Relaxed surfaces of KTi5As6 (R-3m)

Miller indices refer to the conventional cell with roughly a = 3.7 Å, c = 59.2 Å. A slab's termination, or an adsorbate's site, needn't be the most stable one. Unless it was free, the lattice is the bulk crystal's, which may come from another functional.

A (01-18) slab (24 As, 4 K and 20 Ti atoms), relaxed in r2SCAN with the first 18 atoms held:
48
Lattice="3.6938 0 0 0 21.5142 0 0 0 27.5121" pbc="T T F"
Ti 0 10.091 11.868
As 1.847 3.005 12.293
K 0 5.683 12.288
As 1.847 8.362 12.283
Ti 0 16.441 12.288
Ti 0 1.276 12.707
As 1.847 20.967 13.081
Ti 0 19.216 13.487
As 0 14.224 13.653
As 1.847 17.388 13.859
Ti 1.847 12.396 14.026
As 0 10.646 14.431
Ti 1.847 8.823 14.805
As 0 1.737 15.229
K 1.847 4.415 15.224
As 0 7.093 15.22
Ti 1.847 15.172 15.224
Ti 1.847 0.007 15.644
As 0 16.671 7.809
Ti 1.847 14.875 8.367
As 0 13.111 8.471
K 1.847 6.917 8.871
As 0 4.11 9.183
Ti 1.847 11.407 9.199
As 0 9.659 9.284
Ti 1.847 17.525 9.359
Ti 1.847 2.607 9.869
As 0 0.63 10.026
Ti 1.847 20.536 10.679
As 1.847 15.433 10.792
As 0 18.647 10.865
Ti 0 13.63 11.102
As 1.847 11.907 11.569
As 0 19.706 15.944
Ti 1.847 17.982 16.41
As 1.847 12.965 16.647
As 0 16.179 16.72
Ti 0 11.077 16.833
As 1.847 9.469 17.486
Ti 0 7.491 17.644
As 1.847 0.44 18.228
Ti 0 14.088 18.153
As 1.847 5.988 18.329
Ti 0 20.206 18.314
K 0 3.182 18.641
As 1.847 18.501 19.041
Ti 0 16.737 19.145
As 1.847 14.942 19.703

A (0001) slab (12 As, 2 K and 10 Ti atoms), relaxed in r2SCAN:
24
Lattice="3.6938 0 0 0 6.3979 0 0 0 35.3107" pbc="T T F"
K 0 0.031 8.017
As 1.847 1.117 10.244
As 0 4.215 10.209
Ti 1.847 5.322 11.62
Ti 0 2.145 11.672
As 1.847 3.207 13.185
As 0 6.39 13.168
Ti 1.847 1.063 14.628
Ti 0 4.268 14.631
As 0 2.132 16.158
As 1.847 5.332 16.161
Ti 1.847 1.066 17.655
Ti 0 4.265 17.655
As 0 0.001 19.153
As 1.847 3.198 19.15
Ti 1.847 1.07 20.683
Ti 0 4.263 20.68
As 0 2.141 22.143
As 1.847 5.323 22.126
Ti 0 6.386 23.639
Ti 1.847 3.209 23.691
As 1.847 1.016 25.067
As 0 4.315 25.102
K 0 2.102 27.294

A (01-12) slab (48 As, 8 K and 40 Ti atoms), relaxed in r2SCAN with the first 44 atoms held:
96
Lattice="7.3877 0 0 0 19.8655 0 0 0 29.8695" pbc="T T F"
As 1.847 17.809 12.124
As 5.541 17.809 12.124
As 0 11.803 12.548
As 3.694 11.803 12.548
As 1.847 3.872 12.764
As 5.541 3.872 12.764
Ti 0 16.173 13.02
Ti 3.694 16.173 13.02
K 1.847 9.246 13.345
K 5.541 9.246 13.345
Ti 0 19.179 13.345
Ti 3.694 19.179 13.345
Ti 0 2.319 13.669
Ti 3.694 2.319 13.669
As 1.847 14.62 13.925
As 5.541 14.62 13.925
As 0 6.689 14.141
As 3.694 6.689 14.141
As 1.847 0.683 14.565
As 5.541 0.683 14.565
Ti 0 12.989 14.821
Ti 3.694 12.989 14.821
Ti 1.847 5.159 15.048
Ti 5.541 5.159 15.048
As 0 17.465 15.305
As 3.694 17.465 15.305
As 1.847 11.459 15.729
As 5.541 11.459 15.729
As 0 3.528 15.945
As 3.694 3.528 15.945
Ti 1.847 15.829 16.2
Ti 5.541 15.829 16.2
K 0 8.902 16.525
K 3.694 8.902 16.525
Ti 1.847 18.835 16.525
Ti 5.541 18.835 16.525
Ti 1.847 1.976 16.85
Ti 5.541 1.976 16.85
As 0 14.277 17.105
As 3.694 14.277 17.105
As 1.847 6.345 17.321
As 5.541 6.345 17.321
As 0 0.34 17.745
As 3.694 0.34 17.745
As 3.694 5.416 7.435
As 0 7.066 7.681
K 3.694 8.552 8.368
Ti 1.608 5.661 8.871
Ti 5.78 5.661 8.871
As 0.001 18.077 8.933
As 3.693 18.078 8.938
As 3.694 4.005 9.446
As 0 3.875 9.486
K 0.001 9.53 9.911
Ti 1.841 16.527 10.005
Ti 5.547 16.528 10.005
Ti 5.541 19.353 10.149
Ti 1.846 19.356 10.15
As -0.001 14.854 10.642
As 3.694 14.863 10.637
Ti 1.899 2.679 10.651
Ti 5.488 2.68 10.651
As 1.869 7.048 10.913
As 5.519 7.049 10.912
As 0 0.987 11.325
As 3.694 0.964 11.337
Ti 5.529 13.448 11.841
Ti 1.858 13.45 11.84
Ti 3.695 5.507 11.863
Ti 7.387 5.518 11.928
Ti 5.542 12.63 17.941
Ti 0.012 4.701 18.028
Ti 3.682 4.698 18.03
Ti 1.846 12.641 18.007
As 1.846 17.184 18.533
As 5.541 17.162 18.545
As 0.022 11.1 18.957
As 3.672 11.101 18.957
As 1.846 3.285 19.233
As 5.541 3.294 19.227
Ti 0.053 15.469 19.218
Ti 3.642 15.47 19.219
Ti -0.001 18.661 19.721
Ti 3.694 18.658 19.719
Ti 3.7 1.621 19.865
Ti 7.382 1.62 19.865
K 5.54 8.618 19.958
As 1.847 14.144 20.423
As 5.541 14.273 20.383
As 1.848 0.071 20.932
As 5.54 0.072 20.937
Ti 3.933 12.488 20.999
Ti 7.149 12.488 20.999
K 1.847 9.597 21.501
As 5.541 11.083 22.189
As 1.847 12.732 22.434

A (0 1 -1 11) slab (24 As, 4 K and 20 Ti atoms), relaxed in r2SCAN with the first 13 atoms held:
48
Lattice="3.6938 0 0 1.8469 22.9711 0 0 0 27.17" pbc="T T F"
Ti 3.694 14.804 12.21
As 1.847 22.816 13.247
As 3.694 12.431 13.281
Ti 1.847 10.571 13.416
Ti 3.694 21.047 13.437
K 1.847 2.502 13.585
As 3.694 8.783 13.595
As 1.847 19.191 13.575
Ti 1.847 6.927 13.733
Ti 3.694 17.403 13.754
As 3.694 5.158 13.923
As 1.847 15.543 13.889
Ti 1.847 13.17 14.96
As 3.694 15.643 7.8
K 1.847 6.165 7.927
As 3.694 12.043 7.99
Ti 1.847 13.795 8.122
As 3.694 8.565 8.303
Ti 1.847 10.301 8.51
Ti 1.847 16.273 9.452
As 1.847 1.343 10.246
As 1.847 14.002 10.6
Ti 3.694 12.162 10.674
As 3.694 20.758 10.697
K 3.694 4.004 10.833
Ti 1.847 22.731 10.792
As 1.847 10.377 10.923
Ti 3.694 8.511 10.955
As 1.847 6.728 11.123
As 3.694 17.179 11.089
Ti 1.847 19.067 11.133
Ti 3.694 8.906 16.03
As 3.694 21.262 15.998
As 1.847 10.806 16.098
As 3.694 17.633 16.25
Ti 1.847 19.537 16.206
Ti 3.694 5.245 16.377
As 1.847 7.223 16.462
Ti 1.847 15.833 16.472
As 3.694 14.01 16.562
As 1.847 3.669 16.879
K 3.694 0.859 17.089
Ti 3.694 11.76 17.725
Ti 3.694 17.839 18.661
As 1.847 19.567 18.747
Ti 3.694 14.271 19.038
As 1.847 16.037 19.142
As 1.847 12.418 19.371

A (0 1 -1 14) slab (30 As, 5 K and 25 Ti atoms), relaxed in r2SCAN with the first 26 atoms held:
60
Lattice="3.6938 0 0 0 24.7578 0 0 0 29.6105" pbc="T T F"
K 1.847 10.132 12.253
Ti 0 22.511 12.253
As 0 12.735 12.884
Ti 1.847 14.513 12.892
As 0 16.373 12.961
Ti 1.847 18.17 12.982
As 0 20.034 13.054
As 1.847 23.059 14.004
Ti 0 0.165 14.076
As 1.847 1.962 14.098
Ti 0 3.822 14.167
As 1.847 5.6 14.175
K 0 8.203 14.805
Ti 1.847 20.582 14.805
As 1.847 10.806 15.436
Ti 0 12.584 15.444
As 1.847 14.444 15.513
Ti 0 16.241 15.534
As 1.847 18.105 15.606
As 0 0.033 16.65
As 0 21.13 16.556
Ti 1.847 22.994 16.628
Ti 1.847 1.893 16.719
As 0 3.671 16.727
K 1.847 6.274 17.357
Ti 0 18.653 17.357
As 0 16.626 7.742
As 0 20.167 7.75
K 0 13.494 8.017
As 0 23.782 7.966
Ti 1.847 18.343 8.053
Ti 1.847 21.902 8.08
Ti 1.847 24.244 9.681
As 1.847 14.576 10.331
Ti 0 16.387 10.333
Ti 0 20.044 10.428
As 1.847 18.242 10.473
As 1.847 21.869 10.569
As 0 0.237 11.398
As 0 3.84 11.412
As 0 7.427 11.42
Ti 1.847 2.114 11.655
Ti 1.847 5.796 11.729
Ti 1.847 10.61 17.882
Ti 1.847 14.292 17.956
As 0 8.979 18.19
As 0 12.566 18.198
As 0 16.169 18.212
As 1.847 19.295 19.042
As 1.847 22.922 19.138
Ti 0 21.119 19.183
Ti 0 0.019 19.278
As 1.847 1.83 19.28
Ti 1.847 16.92 19.93
Ti 1.847 19.262 21.53
K 0 2.912 21.593
As 0 17.382 21.645
Ti 1.847 22.821 21.558
As 0 20.997 21.861
As 0 24.538 21.868

A (01-15) slab (48 As, 8 K and 40 Ti atoms), relaxed in r2SCAN with the first 34 atoms held:
96
Lattice="3.6938 0 0 0 40.9153 0 0 0 27.9136" pbc="T T F"
Ti 0 3.009 11.916
Ti 1.847 23.467 11.916
As 0 12.53 12.277
As 1.847 32.987 12.277
Ti 1.847 17.123 12.413
Ti 0 37.58 12.413
As 1.847 1.258 12.548
As 0 21.716 12.548
Ti 1.847 10.779 12.909
Ti 0 31.237 12.909
Ti 1.847 20.042 13.201
Ti 0 40.499 13.201
As 0 9.127 13.568
As 1.847 29.585 13.568
As 0 18.286 13.831
As 1.847 38.744 13.831
K 1.847 6.477 13.957
K 0 26.935 13.957
As 1.847 15.125 14.082
As 0 35.583 14.082
As 0 3.827 14.346
As 1.847 24.285 14.346
Ti 0 13.37 14.713
Ti 1.847 33.828 14.713
Ti 1.847 2.175 15.005
Ti 0 22.633 15.005
As 1.847 11.696 15.366
As 0 32.154 15.366
Ti 0 16.289 15.501
Ti 1.847 36.747 15.501
As 0 0.425 15.636
As 1.847 20.882 15.636
Ti 0 9.945 15.998
Ti 1.847 30.403 15.998
K 0 28.239 7.376
As 0 4.738 7.734
As 1.847 16.734 7.932
As 0 37.192 7.928
As 1.847 25.741 8.003
Ti 0 15.036 8.737
Ti 1.847 35.497 8.739
Ti 1.847 3.679 8.943
Ti 0 24.367 8.964
As 1.847 13.302 9.084
As 0 33.762 9.067
As 0 1.884 9.394
Ti 0 17.793 9.35
As 1.847 22.455 9.366
Ti 1.847 38.235 9.356
K 0 7.238 10.009
Ti 0 11.698 10.016
Ti 1.847 32.172 10.002
Ti 0 20.938 10.239
Ti 1.847 0.442 10.254
As 0 30.432 10.269
As 1.847 9.999 10.405
As 1.847 19.108 10.694
As 0 39.538 10.702
K 1.847 27.788 10.767
As 0 15.925 11.065
As 1.847 36.371 11.07
As 1.847 4.668 11.24
As 0 25.143 11.295
Ti 1.847 14.188 11.624
Ti 0 34.633 11.617
Ti 0 19.224 16.29
Ti 1.847 39.694 16.297
As 1.847 8.269 16.619
As 0 28.744 16.673
As 1.847 17.487 16.848
As 0 37.956 16.843
K 0 5.624 17.147
As 0 14.303 17.219
As 1.847 34.789 17.211
As 0 23.413 17.509
As 1.847 2.98 17.644
Ti 1.847 12.474 17.675
Ti 0 32.97 17.66
Ti 0 1.24 17.912
Ti 1.847 21.714 17.898
K 1.847 26.174 17.904
As 0 10.957 18.548
As 1.847 31.528 18.519
Ti 1.847 15.619 18.563
Ti 0 36.092 18.558
As 0 20.11 18.83
As 1.847 40.566 18.847
Ti 1.847 9.045 18.95
Ti 0 29.733 18.971
Ti 1.847 18.376 19.176
Ti 0 38.83 19.175
As 0 7.671 19.911
As 0 16.678 19.981
As 1.847 37.136 19.986
As 1.847 28.674 20.179
K 1.847 5.172 20.538

A (01-15) slab (24 As, 4 K and 20 Ti atoms), relaxed in r2SCAN with the first 17 atoms held:
48
Lattice="3.6938 0 0 1.8469 20.4576 0 0 0 27.788" pbc="T T F"
Ti 3.694 3.009 11.916
As 3.694 12.53 12.277
Ti 1.847 17.123 12.413
As 1.847 1.258 12.548
Ti 1.847 10.779 12.909
Ti 1.847 20.042 13.201
As 3.694 9.127 13.568
As 3.694 18.286 13.831
K 1.847 6.477 13.957
As 1.847 15.125 14.082
As 3.694 3.827 14.346
Ti 3.694 13.37 14.713
Ti 1.847 2.175 15.005
As 1.847 11.696 15.366
Ti 3.694 16.289 15.501
As 3.694 0.425 15.636
Ti 3.694 9.945 15.998
K 1.847 7.798 7.418
As 1.847 16.747 7.927
As 3.694 5.286 8
Ti 3.694 15.05 8.738
Ti 1.847 3.912 8.963
As 1.847 13.313 9.062
As 3.694 1.999 9.364
Ti 3.694 17.799 9.351
Ti 3.694 11.72 10.001
Ti 1.847 0.482 10.238
As 1.847 9.979 10.265
As 1.847 19.111 10.696
K 3.694 7.332 10.776
As 3.694 15.926 11.065
As 1.847 4.686 11.295
Ti 1.847 14.182 11.615
Ti 3.694 19.23 16.288
As 1.847 8.287 16.676
As 1.847 17.501 16.843
As 3.694 14.335 17.214
As 1.847 2.964 17.502
Ti 1.847 12.517 17.659
Ti 3.694 1.266 17.896
K 3.694 5.722 17.947
As 3.694 11.074 18.517
Ti 1.847 15.643 18.56
As 3.694 20.122 18.825
Ti 1.847 9.284 18.972
Ti 1.847 18.39 19.175
As 3.694 16.694 19.981
As 3.694 8.233 20.186

A (0 1 -1 11) slab (48 As, 8 K and 40 Ti atoms), relaxed in r2SCAN with the first 46 atoms held:
96
Lattice="7.3877 0 0 1.8469 22.9711 0 0 0 26.5619" pbc="T T F"
As 3.694 6.379 11.568
As 7.388 6.379 11.568
As 3.694 18.965 11.602
As 7.388 18.965 11.602
Ti 1.847 17.105 11.737
Ti 5.541 17.105 11.737
Ti 1.847 4.61 11.758
Ti 5.541 4.61 11.758
As 3.694 2.754 11.896
As 7.388 2.754 11.896
K 1.847 9.035 11.906
K 5.541 9.035 11.906
As 3.694 15.317 11.915
As 7.388 15.317 11.915
Ti 1.847 0.966 12.074
Ti 5.541 0.966 12.074
Ti 1.847 13.461 12.053
Ti 5.541 13.461 12.053
As 3.694 11.692 12.243
As 7.388 11.692 12.243
As 1.847 22.077 12.21
As 5.541 22.077 12.21
Ti 1.847 19.704 13.281
Ti 5.541 19.704 13.281
As 1.847 4.745 14.319
As 5.541 4.745 14.319
As 1.847 17.331 14.352
As 5.541 17.331 14.352
Ti 3.694 2.977 14.509
Ti 7.388 2.977 14.509
Ti 3.694 15.471 14.488
Ti 7.388 15.471 14.488
As 1.847 1.121 14.646
As 5.541 1.121 14.646
K 3.694 7.402 14.656
K 7.388 7.402 14.656
As 1.847 13.683 14.666
As 5.541 13.683 14.666
Ti 3.694 11.827 14.804
Ti 7.388 11.827 14.804
Ti 1.847 22.304 14.825
Ti 5.541 22.304 14.825
As 1.847 10.059 14.994
As 5.541 10.059 14.994
As 3.694 20.443 14.96
As 7.388 20.443 14.96
Ti 1.847 22.752 8.302
As 1.848 7.88 8.613
As 5.54 7.879 8.612
K 3.696 10.679 8.663
K 7.386 10.677 8.677
As 1.847 20.406 8.756
As 5.541 20.444 8.829
As 1.839 4.335 9.021
As 5.548 4.335 9.021
As 5.541 16.832 9.012
As 1.847 16.882 9.029
Ti 3.694 6.309 9.112
Ti 7.388 6.302 9.117
Ti 3.757 18.603 9.174
Ti 7.325 18.603 9.174
As 1.92 0.781 9.376
As 5.468 0.781 9.376
As 1.847 13.324 9.422
As 5.541 13.336 9.428
Ti 7.388 2.649 9.479
Ti 3.694 2.693 9.482
Ti 3.68 15.077 9.519
Ti 7.401 15.077 9.519
Ti 3.719 21.32 10.431
Ti 7.363 21.32 10.43
Ti 3.669 18.089 16.131
Ti 7.413 18.089 16.131
Ti 1.861 1.36 17.043
Ti 5.527 1.36 17.043
As 3.694 3.113 17.14
As 7.388 3.101 17.133
Ti 1.847 13.744 17.08
Ti 5.541 13.788 17.083
As 3.621 15.657 17.186
As 7.46 15.657 17.186
Ti 1.847 10.128 17.45
Ti 5.54 10.135 17.445
Ti 3.63 20.805 17.387
Ti 7.451 20.805 17.387
As 3.701 12.102 17.541
As 7.38 12.102 17.541
As 5.541 22.526 17.533
As 1.847 22.576 17.55
As 1.847 18.965 17.733
As 5.541 19.002 17.806
K 1.845 5.758 17.899
K 5.543 5.76 17.885
As 3.693 8.557 17.948
As 7.388 8.558 17.95
Ti 5.541 16.657 18.26
